Relaxed structures: amorphous SiO2/HfO2 with an oxide layer of 75% Zr and 25% Bi

Each slab has the added oxide between SiO2 below and HfO2 above. Learned potentials melted, quenched and relaxed it. DFT then relaxed only its middle, for up to 12 steps.

A slab (Bi2Hf24O111Si24Zr6), relaxed in r2SCAN:
167
Lattice="10.5 0 0 0 10.5 0 0 0 30" pbc="T T F"
O 8.393 4.509 5.463
O 8.244 7.063 5.453
O 7.973 9.884 5.537
O 0.347 5.81 5.674
O 7.394 2.097 5.805
O 5.726 4.216 5.938
O 3.001 4.612 5.967
Si 9.213 5.822 5.989
O 9.852 1.128 6.141
Si 7.237 3.66 6.241
Si 8.248 0.815 6.313
Si 8.273 8.459 6.294
O 0.649 3.451 6.384
Si 1.443 4.853 6.477
O 4.195 2.248 6.574
Si 4.308 3.884 6.661
O 9.821 8.393 6.731
Si 0.405 1.994 7.021
O 1.873 1.411 7.272
O 1.326 9.439 7.541
O 9.158 5.789 7.616
Si 3.43 1.327 7.661
O 7.431 8.527 7.709
O 3.8 10.243 7.766
O 7.784 0.582 7.867
O 7.485 3.846 7.854
O 1.698 5.361 8.008
Si 0.031 8.687 8.133
O 4.382 4.26 8.265
O 3.086 7.684 8.328
O 10.147 2.132 8.416
Si 2.68 9.255 8.389
Si 8.338 4.94 8.712
Si 7.905 9.722 8.748
Si 1.965 6.646 8.947
O 0.535 7.417 9.004
O 3.798 1.893 9.133
O 9.495 9.501 9.078
Si 4.377 3.33 9.6
O 9.302 4.212 9.737
O 7.282 5.737 9.701
Si 9.728 2.667 9.851
O 2.438 9.607 9.999
O 7.1 9.447 10.084
O 5.855 3.505 10.287
O 8.537 1.679 10.366
O 2.414 6.288 10.472
O 3.341 3.886 10.702
Si 6.37 4.961 10.843
O 0.417 2.752 10.89
O 5.029 5.868 11.079
Si 3.481 5.382 11.33
Si 2.597 10.157 11.528
O 9.667 7.426 11.561
Zr 7.958 8.359 11.608
O 4.173 0.05 11.754
O 1.688 0.94 11.807
Si 8.315 1.038 11.83
O 8.823 10.035 12.106
O 6.724 1.091 12.191
O 7.235 4.816 12.198
Si 0.604 2.038 12.337
O 6.172 8.951 12.565
Si 5.575 10.477 12.555
O 2.044 9.111 12.702
O 9.427 1.875 12.753
O 3.12 5.316 12.882
Bi 0.53 6.73 12.923
O 1.237 3.113 13.324
O 7.499 7.143 13.375
O 9.555 5.41 13.508
Si 7.941 5.559 13.495
O 0.496 0.379 14.012
O 4.383 2.344 14.029
Zr 2.967 3.641 14.149
Si 1.43 9.558 14.216
O 5.385 10.452 14.159
O 0.428 8.314 14.693
Zr 6.332 8.514 14.768
O 7.47 4.929 14.898
Bi 9.335 1.007 15.099
O 8.244 9.618 15.086
O 2.678 9.909 15.164
O 4.966 7.197 15.408
Zr 4.072 0.881 15.461
O 2.377 2.158 15.555
O 3.032 4.737 15.956
O 7.638 7.378 16.08
Hf 9.361 8.426 16.433
O 5.447 9.92 16.467
O 10.302 10.317 16.69
Zr 7.929 5.464 16.766
O 9.99 6.444 16.824
O 0.214 2.945 16.852
O 7.945 3.136 17.037
Hf 4.309 6.166 16.964
O 4.431 2.135 17.124
Hf 2.34 3.172 17.233
O 6.015 5.004 17.361
Si 9.398 3.053 17.765
O 7.991 9.141 18.018
O 2.653 6.939 18.1
O 5.076 7.727 18.178
Hf 5.706 3.106 18.308
Hf 5.982 9.56 18.266
O 2.087 1.335 18.358
O 3.906 4.345 18.41
O 9.339 4.503 18.526
Hf 0.673 6.311 18.487
O 10.452 8.408 18.498
Zr 0.366 0.092 18.588
O 6.493 1.076 18.627
O 1.463 4.48 18.725
O 9.475 1.76 18.801
O 7.87 6.542 18.806
O 4.274 9.829 19.635
Hf 3.844 7.695 19.819
Hf 8.627 8.198 19.764
O 7.29 3.204 19.889
Hf 7.859 1.089 20.015
O 4.575 2.631 20.019
Hf 3.137 1.042 20.061
O 9.487 10.222 20.113
Hf 2.945 4.399 20.195
Hf 8.25 5.095 20.17
O 10.097 6.268 20.25
O 1.544 10.212 20.311
O 5.156 6.39 20.39
O 7.058 9.602 20.471
O 2.28 6.501 20.617
O 2.004 2.702 20.781
O 7.715 6.963 21.351
O 9.845 8.264 21.609
O 9.325 4.123 21.706
O 4.199 4.607 21.854
Hf 0.124 10.137 21.928
O 4.216 1.228 22.013
O 6.83 1.226 21.963
O 9.537 1.33 21.991
O 6.727 4.673 21.972
O 4.266 8.077 21.978
O 1.445 4.7 22.196
Hf 0.775 6.696 22.179
Hf 5.706 2.954 22.349
Hf 5.812 6.487 22.379
O 1.517 1.041 22.521
Hf 0.374 2.898 22.456
O 1.538 8.645 22.726
Hf 5.613 10.167 22.692
Hf 8.388 7.909 23.051
O 6.412 8.435 23.181
Hf 8.299 4.601 23.375
O 9.691 6.333 23.387
Hf 8.167 1.287 23.527
Hf 2.993 4.703 23.499
O 9.127 9.808 23.49
Hf 3.233 8.05 23.636
Hf 3.092 1.423 23.66
O 4.339 3.024 23.89
O 7.06 3.04 23.857
O 4.418 6.315 23.898
O 7.261 6.275 23.877
O 1.963 6.458 23.94
O 9.535 2.957 24.009
O 1.862 3.033 24.061
O 3.794 10.005 24.084
O 6.55 0.344 24.267

A slab (Bi2Hf24O111Si24Zr6), relaxed in r2SCAN:
167
Lattice="10.5 0 0 0 10.5 0 0 0 29" pbc="T T F"
O 4.413 2.258 5.013
O 3.94 5.146 5.063
O 2.058 3.404 5.202
O 4.41 7.723 5.317
O 5.436 10.142 5.404
O 2.868 0.084 5.473
Si 3.628 3.621 5.547
O 1.858 6.798 5.472
O 9.622 7.086 5.521
O 0.536 1.276 5.71
O 7.02 7.79 5.678
Si 4.308 0.776 5.761
Si 3.434 6.524 5.799
O 0.703 9.109 5.891
O 10.113 3.799 6.042
Si 5.616 8.594 5.968
Si 0.883 2.815 6.131
Si 0.564 7.515 6.149
O 7.891 5.193 6.151
Si 1.424 10.497 6.21
Si 8.194 6.815 6.272
Si 8.693 3.921 6.816
O 8.135 2.381 6.863
O 3.928 3.719 7.136
O 4.317 1.161 7.353
O 3.536 6.479 7.409
O 1.507 2.741 7.647
O 5.439 8.671 7.585
O 0.491 7.145 7.745
O 1.609 0.13 7.832
O 6.822 0.281 7.881
O 8.406 7.182 7.853
Si 7.302 1.797 8.147
Si 4.563 2.6 8.09
O 6.127 2.892 8.188
O 8.848 4.271 8.376
Si 1.221 1.483 8.634
Si 6.03 9.64 8.735
O 10.136 1.557 8.835
Si 9.74 7.282 8.791
Si 3.651 6.544 8.989
O 5.226 6.551 9.465
O 9.837 8.737 9.505
O 4.102 2.616 9.621
O 7.818 1.713 9.696
O 3.025 5.207 9.674
O 2.784 7.772 9.656
O 7.056 8.913 9.744
O 4.804 10.177 9.681
Si 8.818 4.692 9.93
O 9.686 6.094 9.93
O 1.861 1.565 10.119
Si 9.345 1.803 10.219
O 7.293 5.007 10.413
O 9.47 3.381 10.725
Si 3.146 2.236 10.849
Si 6.017 5.949 10.775
Si 9.971 9.352 11.009
O 9.82 0.503 11.11
Si 2.357 7.967 11.235
Si 3.25 5.104 11.283
Si 4.554 10.126 11.281
Si 7.101 8.676 11.357
O 0.917 8.723 11.497
O 4.854 5.17 11.613
O 2.788 3.585 11.687
O 6.554 7.198 11.655
O 3.882 1.062 11.764
O 8.635 8.879 11.837
O 3.502 9.008 11.781
O 2.493 6.449 11.886
O 6.028 9.808 11.94
O 9.166 6.358 13.93
Bi 7.184 0.362 14.188
Zr 3.062 0.393 14.321
O 1.379 1.355 14.267
O 7.136 8.85 14.523
O 5.144 0.399 14.6
O 3.807 2.591 14.698
O 1.471 4.165 14.7
O 8.706 3.385 14.807
O 2.993 9.025 14.778
Zr 10.043 4.824 14.883
O 3.851 6.359 15.116
Zr 3.411 4.503 15.303
Zr 8.348 7.41 15.421
Bi 4.687 8.158 15.811
O 6.945 1.457 16.029
Zr 1.319 2.244 16.086
O 6.705 6.502 16.138
O 10.085 1.123 16.158
O 2.968 0.826 16.34
Zr 4.963 1.936 16.279
O 5.345 3.949 16.352
O 9.7 6.087 16.409
O 9.293 8.915 16.379
Hf 8.626 2.521 16.634
O 10.396 3.675 16.825
O 2.707 3.935 17.081
Hf 10.04 10.144 17.63
Hf 6.338 5.252 17.691
O 7.939 3.983 17.811
O 4.322 9.119 17.927
O 8.467 1.008 18.132
O 1.208 1.303 18.171
O 4.495 1.436 18.217
O 4.631 6.522 18.178
Hf 9.795 5.28 18.309
O 1.198 9.139 18.32
O 1.28 6.147 18.44
O 8.021 6.381 18.44
Hf 2.905 10.429 18.546
Hf 3.122 5.129 18.742
O 5.082 4.164 19.049
O 9.127 9.237 19.309
O 10.33 3.845 19.543
Hf 4.765 7.982 19.733
Hf 1.316 7.681 19.81
O 6.57 9.146 19.795
Hf 7.967 0.372 19.887
Hf 0.966 2.369 19.93
Hf 4.565 2.472 19.93
O 2.703 3.599 19.907
Hf 8.008 7.634 19.951
O 2.987 8.994 20.066
O 9.931 6.715 20.247
O 2.892 1.131 20.307
O 2.966 6.502 20.332
O 9.864 1.106 20.437
O 6.286 1.367 20.386
O 6.262 6.631 20.405
O 1.102 2.489 22.028
O 4.604 2.487 22.026
O 8.104 2.487 22.026
O 1.103 7.74 22.036
O 4.602 7.738 22.031
O 8.108 7.736 22.034
O 1.105 5.214 22.228
O 4.604 5.213 22.227
O 8.107 5.211 22.226
O 1.105 10.462 22.225
O 4.606 10.461 22.223
O 8.109 10.46 22.226
Hf 2.856 1.076 22.511
Hf 6.358 1.074 22.51
Hf 9.857 1.076 22.513
Hf 2.855 6.328 22.519
Hf 6.356 6.325 22.517
Hf 9.855 6.327 22.52
Hf 1.104 3.74 23.614
Hf 4.604 3.737 23.612
Hf 8.105 3.737 23.612
Hf 1.105 8.992 23.618
Hf 4.606 8.991 23.615
Hf 8.107 8.99 23.617
O 2.857 2.445 23.982
O 6.355 2.446 23.98
O 9.852 2.444 23.985
O 2.854 4.886 24.042
O 6.355 4.886 24.04
O 9.855 4.885 24.042
O 2.861 7.696 23.991
O 6.353 7.697 23.985
O 9.853 7.694 23.994
O 2.855 10.138 24.038
O 6.357 10.138 24.038
O 9.858 10.136 24.041

A slab (Bi2Hf24O111Si24Zr6), relaxed in r2SCAN:
167
Lattice="10.5 0 0 0 10.5 0 0 0 29" pbc="T T F"
O 0.461 9.756 5.053
O 0.655 1.933 5.159
O 9.621 7.134 5.248
O 3.019 0.403 5.486
O 9.746 4.379 5.552
Si 1.363 0.512 5.662
Si 9.87 8.713 5.747
O 8.379 9.39 5.737
Si 10.28 2.947 6.143
Si 9.252 5.818 6.196
O 5.738 10.232 6.166
Si 4.124 10.233 6.543
O 7.651 5.815 6.602
O 3.642 8.702 6.604
O 8.962 2.128 6.681
O 4.944 6.432 6.68
Si 7.14 9.61 6.794
O 2.16 6.698 7.143
O 0.056 8.493 7.2
O 1.25 0.537 7.279
Si 3.674 7.267 7.315
Si 6.43 6.566 7.394
O 0.745 3.134 7.459
O 6.796 8.162 7.457
O 10.139 5.967 7.552
Si 0.728 7.141 7.795
O 7.773 0.113 7.907
O 4.055 0.388 8.037
Si 8.644 1.46 8.133
Si 0.999 1.764 8.316
O 10.061 1.318 8.941
O 6.143 5.999 8.916
O 3.961 7.389 8.91
O 7.786 2.466 9.117
O 2.363 1.835 9.237
Si 3.171 0.373 9.387
O 0.921 7.402 9.381
O 2.013 9.772 9.464
Si 4.733 6.209 9.732
O 3.817 4.886 9.837
Si 1.184 8.686 10.348
O 4.099 0.267 10.705
Si 7.546 2.423 10.718
O 10.228 9.27 10.864
O 6.487 1.243 11.031
O 1.01 2.712 11.095
Zr 2.797 3.668 11.079
O 5.071 6.848 11.156
O 6.935 3.778 11.402
O 8.897 2.037 11.535
O 2.068 8.334 11.636
Si 5.014 1.167 11.707
O 9.779 4.467 11.7
O 4.265 2.579 11.841
Si 10.221 2.885 12.005
O 9.615 7.228 12.261
Si 9.765 8.894 12.389
O 2.299 4.805 12.507
Si 9.421 5.694 12.649
Si 5.009 6.717 12.751
Si 6.722 4.332 12.918
O 8.305 9.319 13.027
O 5.345 5.148 13.118
O 5.363 0.648 13.233
O 7.885 5.491 13.171
O 6.105 7.723 13.331
O 3.587 7.088 13.4
O 0.344 9.479 13.409
O 2.691 0.503 13.47
O 10.475 2.424 13.541
Zr 2.305 8.932 13.538
O 10.335 5.474 13.97
Bi 7.444 0.625 14.095
O 6.899 3.23 14.082
Zr 2.123 5.794 14.255
O 1.471 7.537 14.698
Bi 7.639 7.677 14.662
Zr 3.862 1.102 14.825
O 3.776 3.137 15.12
O 4.008 9.417 15.123
O 6.663 9.513 15.335
Zr 0.375 2.081 15.482
Si 10.084 4.873 15.489
O 1.049 4.163 15.566
O 9.123 3.578 15.675
O 3.239 5.681 15.918
O 6.022 1.501 16.033
Si 5.249 8.872 16.013
O 9.366 0.959 16.063
O 2.148 1.096 16.077
O 5.801 7.334 16.135
Zr 7.136 3.248 16.188
Si 3.983 4.281 16.213
O 9.5 6.116 16.271
O 5.592 4.578 16.445
O 4.943 9.469 17.504
O 3.409 4.061 17.725
O 7.718 4.748 17.805
O 0.525 2.167 17.86
O 7.579 2.179 17.964
Hf 6.077 6.154 18.009
O 7.745 7.323 18.038
O 0.571 10.1 17.975
O 7.685 10.101 17.997
Hf 2.183 0.864 18.127
O 4.13 1.6 18.148
O 0.603 4.814 18.084
O 0.73 7.279 18.096
Hf 9.377 0.716 18.215
O 4.143 6.893 18.18
Hf 5.984 0.712 18.257
Hf 9.453 6.059 18.329
Hf 2.324 5.925 18.392
O 5.707 4.513 19.335
O 2.638 9.735 19.298
Hf 4.076 3.232 19.502
Hf 0.567 3.434 19.538
Hf 7.579 3.492 19.54
Hf 4.252 8.502 19.479
Hf 0.706 8.691 19.489
Hf 7.688 8.709 19.542
O 9.3 4.581 19.807
O 5.858 9.818 19.793
O 9.426 9.805 19.77
O 2.243 2.002 19.893
O 9.357 2.031 19.898
O 2.413 4.559 19.89
O 5.993 7.237 19.899
O 5.929 2.037 19.955
O 2.411 7.294 20.003
O 9.429 7.315 19.983
O 0.641 3.162 21.631
O 4.138 3.164 21.628
O 7.64 3.165 21.628
O 0.644 8.415 21.624
O 4.141 8.414 21.626
O 7.644 8.415 21.625
O 0.64 0.635 21.824
O 4.14 0.637 21.821
O 7.643 0.639 21.823
O 0.638 5.887 21.825
O 4.141 5.887 21.824
O 7.639 5.887 21.823
Hf 2.39 1.751 22.112
Hf 5.891 1.751 22.11
Hf 9.392 1.752 22.114
Hf 2.39 7.001 22.108
Hf 5.89 7.002 22.11
Hf 9.388 7.001 22.111
Hf 0.639 4.415 23.215
Hf 4.14 4.414 23.213
Hf 7.638 4.415 23.213
Hf 0.64 9.662 23.212
Hf 4.14 9.665 23.21
Hf 7.641 9.665 23.21
O 2.391 0.31 23.638
O 5.89 0.311 23.635
O 9.39 0.311 23.64
O 2.39 3.119 23.585
O 5.89 3.118 23.583
O 9.392 3.12 23.585
O 2.39 5.56 23.636
O 5.89 5.561 23.637
O 9.386 5.56 23.639
O 2.39 8.369 23.579
O 5.893 8.37 23.581
O 9.391 8.37 23.582

A slab (Bi2Hf24O111Si24Zr6), relaxed in r2SCAN:
167
Lattice="10.5 0 0 0 10.5 0 0 0 29" pbc="T T F"
O 3.448 8.718 5.008
O 6.03 9.548 5.138
O 0.634 7.739 5.163
O 8.596 8.468 5.496
O 4.009 0.845 5.604
Si 2.166 7.961 5.734
Si 4.506 9.771 5.719
O 7.993 0.663 5.769
O 9.42 3.087 5.888
Si 7.485 9.611 5.911
O 9.349 5.873 5.979
O 2.666 6.396 5.96
O 3.148 3.468 6.072
Si 9.773 7.464 6.052
O 10.472 0.589 6.154
Si 9.185 1.55 6.447
Si 3.411 1.947 6.667
Si 9.834 4.478 6.693
Si 2.521 4.906 6.668
O 0.948 4.583 6.842
O 1.863 9.152 6.848
Si 1.078 0.036 7.21
O 2.069 1.305 7.325
O 4.611 9.432 7.317
O 7.209 9.273 7.474
O 10.144 7.732 7.629
O 8.902 1.745 8.048
O 4.399 2.02 7.964
O 3.348 5.159 8.025
O 9.188 4.302 8.182
Si 5.838 8.989 8.272
O 0.243 10.16 8.55
O 5.655 7.423 8.66
Si 10.208 8.676 8.948
Si 9.286 2.937 9.098
Si 4.865 1.17 9.347
O 5.744 10.256 9.32
Si 3.428 4.95 9.582
O 0.276 2.717 9.741
O 8.742 8.57 9.714
O 2.833 3.497 9.951
O 4.971 5.179 9.968
Si 5.685 6.614 10.091
O 0.776 8.174 10.053
O 3.527 0.73 10.155
O 5.78 2.17 10.259
O 8.277 2.926 10.345
O 2.482 6.049 10.296
O 7.265 6.334 10.322
Si 1.482 3.107 10.751
Si 8.256 7.472 10.851
Si 6.997 2.546 11.262
O 5.073 7.464 11.324
O 9.583 6.775 11.419
Si 0.26 7.91 11.567
Si 3.101 0.701 11.721
O 0.986 4.396 11.652
O 1.96 1.937 11.783
Si 1.991 5.707 11.802
O 6.637 3.892 12.135
O 7.505 8.266 12.067
O 2.264 9.905 12.183
O 7.384 1.355 12.338
O 10.131 9.2 12.286
O 1.373 7.089 12.43
O 4.403 0.783 12.681
O 3.226 5.221 12.651
Zr 8.316 10.028 12.914
Zr 5.589 7.844 13.208
Si 6.728 4.557 13.61
O 5.572 5.717 13.889
Bi 0.437 2.438 14.028
O 8.125 5.295 13.961
O 3.981 8.464 13.987
O 6.533 9.56 14.025
Bi 2.001 9.281 14.152
Zr 5.488 1.342 14.319
O 4.074 2.83 14.268
O 6.59 3.281 14.622
Hf 3.581 4.916 14.563
O 9.102 10.108 14.597
O 1.774 0.996 14.965
O 1.794 3.75 15.021
O 10.335 5.851 15.203
O 2.441 6.37 15.313
Si 8.71 5.923 15.377
O 9.535 2.459 15.494
O 8.145 7.42 15.587
O 7.054 0.967 15.792
O 4.455 0.935 16.017
Hf 3.03 2.366 15.98
Zr 7.645 9.425 16.048
Si 1.059 6.423 16.112
Hf 7.773 2.784 16.271
O 4.184 4.221 16.347
O 0.668 7.965 16.421
O 8.427 4.827 16.573
O 6.143 8.946 17.197
O 1 5.776 17.649
O 8.977 9.762 17.634
O 6.204 2.777 17.86
O 3.5 2.488 17.983
O 8.805 2.593 17.999
O 6.138 6.046 18.02
O 0.793 2.683 18.095
O 3.648 6.296 18.07
Hf 10.225 8.233 18.134
O 3.895 9.649 18.226
O 0.955 9.914 18.244
Hf 4.808 0.936 18.349
Hf 4.787 4.51 18.263
Zr 9.967 4.411 18.373
Hf 4.951 7.848 18.46
Hf 10.049 0.958 18.563
O 9.033 6.669 18.645
Hf 2.167 2.673 19.639
Hf 7.351 6.077 19.629
Hf 2.246 6.191 19.576
Hf 7.418 2.544 19.66
O 3.321 4.404 19.705
Zr 2.371 9.686 19.679
O 8.566 4.359 19.758
O 3.38 0.985 19.854
O 5.979 1.1 19.928
O 8.725 1.062 19.934
O 0.813 7.848 19.856
O 3.373 7.885 19.948
O 6.046 4.389 20.034
O 0.784 4.512 19.994
O 6.154 7.736 20.022
O 0.867 1.029 20.125
O 1.974 2.689 21.731
O 7.223 2.679 21.732
O 1.976 6.177 21.726
O 7.225 6.181 21.729
O 1.976 9.68 21.73
O 7.226 9.675 21.731
O 4.698 2.678 21.925
O 9.947 2.683 21.922
O 4.7 6.178 21.922
O 9.949 6.181 21.919
O 4.7 9.677 21.922
O 9.951 9.683 21.924
Hf 0.564 0.934 22.215
Hf 5.815 0.928 22.215
Hf 0.567 4.432 22.212
Hf 5.815 4.429 22.214
Hf 0.567 7.929 22.21
Hf 5.818 7.928 22.215
Hf 3.23 2.68 23.313
Hf 8.48 2.68 23.315
Hf 3.231 6.177 23.31
Hf 8.483 6.178 23.312
Hf 3.231 9.677 23.312
Hf 8.482 9.678 23.314
O 1.937 0.935 23.684
O 4.378 0.926 23.738
O 7.187 0.929 23.685
O 9.628 0.931 23.74
O 1.939 4.435 23.688
O 4.38 4.428 23.738
O 7.19 4.432 23.685
O 9.631 4.43 23.738
O 1.939 7.929 23.682
O 4.38 7.927 23.738
O 7.19 7.93 23.688
O 9.631 7.928 23.735

A slab (Bi2Hf24O111Si24Zr6), relaxed in r2SCAN:
167
Lattice="10.5 0 0 0 10.5 0 0 0 29" pbc="T T F"
O 0.962 0.732 5.109
O 6.463 9.793 5.056
O 8.982 10.395 5.117
O 3.79 0.089 5.337
O 8.366 7.775 5.294
O 9.45 2.54 5.357
O 7.145 3.904 5.437
Si 7.912 9.303 5.635
Si 9.97 1.032 5.717
O 9.337 5.275 5.667
O 4.889 5.607 5.74
O 4.597 8.189 5.784
Si 5.062 9.721 5.894
Si 2.286 0.317 5.973
O 4.737 3.018 5.98
Si 8.681 3.822 6.005
Si 5.747 4.28 6.171
Si 9.066 6.73 6.348
Si 4.341 6.861 6.645
O 0.046 7.358 6.679
O 1.889 9.407 6.685
O 2.49 1.681 6.847
O 2.732 6.909 6.99
Si 3.699 2.698 7.17
Si 1.471 7.931 7.242
O 9.979 0.842 7.333
O 7.829 9.237 7.269
O 5.452 10.163 7.433
O 8.748 3.639 7.624
O 8.011 6.479 7.608
O 3.157 4.156 7.71
O 6.177 4.528 7.722
O 5.326 6.929 7.954
O 0.675 4.201 8.348
Si 6.609 5.971 8.329
Si 6.807 9.943 8.323
O 4.516 2.015 8.388
O 7.662 0.739 8.825
Si 9.316 0.784 8.786
O 1.189 8.131 8.829
Si 9.729 3.685 8.928
Si 2.167 4.157 9.007
O 9.748 2.157 9.54
O 9.859 9.987 9.519
O 6.453 8.995 9.559
O 2.569 2.814 9.858
O 6.754 6.29 9.9
Si 4.039 2.055 9.951
O 2.353 5.38 10.035
Si 0.465 8.911 10.057
O 9.226 4.568 10.184
O 3.832 0.535 10.464
Si 6.167 7.724 10.502
O 4.603 7.426 10.812
O 1.592 9.77 10.814
O 5.153 2.739 10.909
O 10.179 7.968 11.069
Si 2.846 10.386 11.575
Si 2.114 5.355 11.674
Bi 5.276 4.684 11.816
Si 9.52 4.717 11.823
O 6.942 8.009 11.861
O 0.653 4.753 11.981
Bi 7.988 1.406 12.059
O 2.355 6.914 12.122
Si 3.79 7.665 12.237
O 3.288 4.484 12.368
O 8.899 6.04 12.446
O 3.634 9.246 12.411
Hf 8.782 8.107 12.501
O 2.416 0.977 12.646
O 8.8 3.441 12.598
O 8.835 10.13 12.644
O 4.722 7.042 13.376
O 6.383 4.841 13.708
O 7.115 1.809 13.938
Si 2.424 1.349 14.222
O 1.336 2.529 14.231
O 8.088 7.743 14.408
O 3.955 1.752 14.654
Zr 6.221 6.739 14.701
Hf 7.777 3.775 14.813
O 1.98 0.144 15.204
O 9.709 3.766 15.226
Zr 5.693 1.137 15.31
Si 0.801 3.494 15.412
O 1.82 4.77 15.38
O 5.535 9.669 15.535
O 7.474 5.505 15.926
O 4.778 5.968 15.948
O 2.369 7.853 16.148
O 6.544 2.875 16.185
Zr 9.017 7.557 16.262
O 10.18 9.098 16.315
Zr 2.815 6.017 16.501
O 0.015 6.282 16.632
O 1.023 2.655 16.784
O 6.726 7.694 16.775
Zr 1.583 9.565 16.78
O 5.711 0.853 17.431
Hf 5.415 9.265 17.5
Hf 6.047 5.902 17.683
O 3.495 10.03 17.894
O 9.016 1.069 18.073
O 4.584 4.273 18.118
O 4.414 7.42 18.105
Hf 5.891 2.692 18.224
O 7.19 4.302 18.314
O 8.997 7.398 18.291
O 2.111 5.224 18.357
Hf 0.2 2.097 18.461
O 1.213 0.266 18.581
O 10 4.093 18.61
Zr 0.127 6.107 18.573
O 1.42 7.674 19.054
O 6.855 9.448 19.09
O 6.504 6.522 19.515
Hf 2.933 0.594 19.59
Hf 3.168 4.029 19.609
Hf 8.143 0.511 19.707
O 1.832 2.494 19.682
Hf 3.229 7.572 19.734
O 4.302 2.198 19.762
O 7.013 2.256 19.8
Hf 8.419 3.962 19.828
Hf 7.922 7.793 19.873
O 9.501 2.242 20.326
O 9.272 5.878 20.301
O 3.901 9.382 20.329
O 9.217 9.4 20.343
O 3.889 5.777 20.372
O 2.904 0.584 21.938
O 8.157 0.59 21.924
O 2.905 4.073 21.945
O 8.157 4.085 21.924
O 2.907 7.572 21.938
O 8.159 7.583 21.922
O 0.182 0.586 22.134
O 5.427 0.586 22.122
O 0.182 4.084 22.137
O 5.429 4.083 22.128
O 0.185 7.586 22.129
O 5.431 7.582 22.118
Hf 4.31 2.333 22.424
Hf 9.566 2.336 22.416
Hf 4.312 5.832 22.423
Hf 9.568 5.836 22.412
Hf 4.314 9.332 22.415
Hf 9.569 9.335 22.413
Hf 1.65 0.582 23.525
Hf 6.898 0.586 23.507
Hf 1.648 4.08 23.529
Hf 6.901 4.086 23.509
Hf 1.649 7.581 23.523
Hf 6.901 7.585 23.504
O 2.941 2.326 23.902
O 5.749 2.335 23.943
O 8.188 2.339 23.881
O 0.497 5.836 23.949
O 2.94 5.83 23.897
O 5.75 5.839 23.943
O 8.189 5.839 23.876
O 2.941 9.327 23.886
O 5.75 9.335 23.937
O 8.188 9.336 23.874
O 0.497 2.333 23.953
O 0.498 9.333 23.951
